Relaxed structures: P63/mmc Ti(10-10) on Pn-3m SiC2N4(100)

10 cells of Ti(10-10) on 3 of SiC2N4(100), with [0001] along [011]; the film is strained by +1.2% and −3.9% in the plane and +2.0% along its normal. The learned potential PET-MAD placed the film on the substrate, for up to three pairs of terminations. DFT then relaxed up to 6 Å on each side of the interface, with the rest of the substrate held and the rest of the film rigid, and the same atoms of each slab alone.

The strained slab of P63/mmc Ti(10-10) alone (Ti100), relaxed in r2SCAN+rVV10:
100
Lattice="6.6394 6.6394 0 -13.2788 6.6394 0 0 0 25.6" pbc="T T F"
Ti 0.425 2.52 7.26
Ti -1.567 4.511 7.26
Ti -8.87 5.175 7.26
Ti 3.744 5.839 7.26
Ti -3.559 6.503 7.26
Ti -10.862 7.167 7.26
Ti 1.753 7.831 7.26
Ti -5.551 8.495 7.26
Ti -0.239 9.823 7.26
Ti -7.543 10.487 7.26
Ti -2.229 1.859 8.2
Ti 3.083 3.187 8.2
Ti -4.22 3.85 8.2
Ti 1.091 5.178 8.2
Ti -6.212 5.842 8.2
Ti 6.403 6.506 8.2
Ti -0.901 7.17 8.2
Ti -8.204 7.834 8.2
Ti -2.893 9.162 8.2
Ti -4.884 11.154 8.2
Ti 1.423 1.527 9.689
Ti -0.568 3.519 9.689
Ti -7.872 4.183 9.689
Ti 4.743 4.847 9.689
Ti -2.56 5.511 9.689
Ti -9.864 6.175 9.689
Ti 2.751 6.839 9.689
Ti -4.552 7.503 9.689
Ti 0.759 8.831 9.689
Ti -6.544 9.495 9.689
Ti -1.233 0.865 10.739
Ti -3.225 2.857 10.739
Ti 2.087 4.185 10.739
Ti -5.217 4.849 10.739
Ti 0.095 6.177 10.739
Ti -7.209 6.841 10.739
Ti -1.897 8.169 10.739
Ti -9.2 8.833 10.739
Ti -3.889 10.161 10.739
Ti -5.881 12.152 10.739
Ti 0.43 2.522 12.308
Ti -1.562 4.513 12.308
Ti -8.865 5.177 12.308
Ti 3.75 5.841 12.308
Ti -3.554 6.505 12.308
Ti -10.857 7.169 12.308
Ti 1.758 7.833 12.308
Ti -5.545 8.497 12.308
Ti -0.234 9.825 12.308
Ti -7.537 10.489 12.308
Ti -2.227 1.864 13.288
Ti 3.085 3.192 13.288
Ti -4.219 3.856 13.288
Ti 1.093 5.184 13.288
Ti -6.211 5.848 13.288
Ti 6.404 6.512 13.288
Ti -0.899 7.175 13.288
Ti -8.203 7.839 13.288
Ti -2.891 9.167 13.288
Ti -4.883 11.159 13.288
Ti 1.425 1.521 14.875
Ti -0.567 3.513 14.875
Ti -7.871 4.176 14.875
Ti 4.744 4.84 14.875
Ti -2.559 5.504 14.875
Ti -9.863 6.168 14.875
Ti 2.752 6.832 14.875
Ti -4.551 7.496 14.875
Ti 0.761 8.824 14.875
Ti -6.543 9.488 14.875
Ti -1.231 0.865 15.869
Ti -3.223 2.856 15.869
Ti 2.089 4.184 15.869
Ti -5.215 4.848 15.869
Ti 0.097 6.176 15.869
Ti -7.206 6.84 15.869
Ti -1.895 8.168 15.869
Ti -9.198 8.832 15.869
Ti -3.887 10.16 15.869
Ti -5.879 12.152 15.869
Ti 0.432 2.517 17.363
Ti -1.56 4.509 17.363
Ti -8.864 5.173 17.363
Ti 3.751 5.837 17.363
Ti -3.552 6.501 17.363
Ti -10.855 7.165 17.363
Ti 1.759 7.829 17.363
Ti -5.544 8.493 17.363
Ti -0.232 9.821 17.363
Ti -7.536 10.485 17.363
Ti -2.228 1.858 18.306
Ti 3.084 3.186 18.306
Ti -4.219 3.85 18.306
Ti 1.092 5.178 18.306
Ti -6.211 5.842 18.306
Ti 6.404 6.506 18.306
Ti -0.9 7.17 18.306
Ti -8.203 7.834 18.306
Ti -2.892 9.161 18.306
Ti -4.883 11.153 18.306
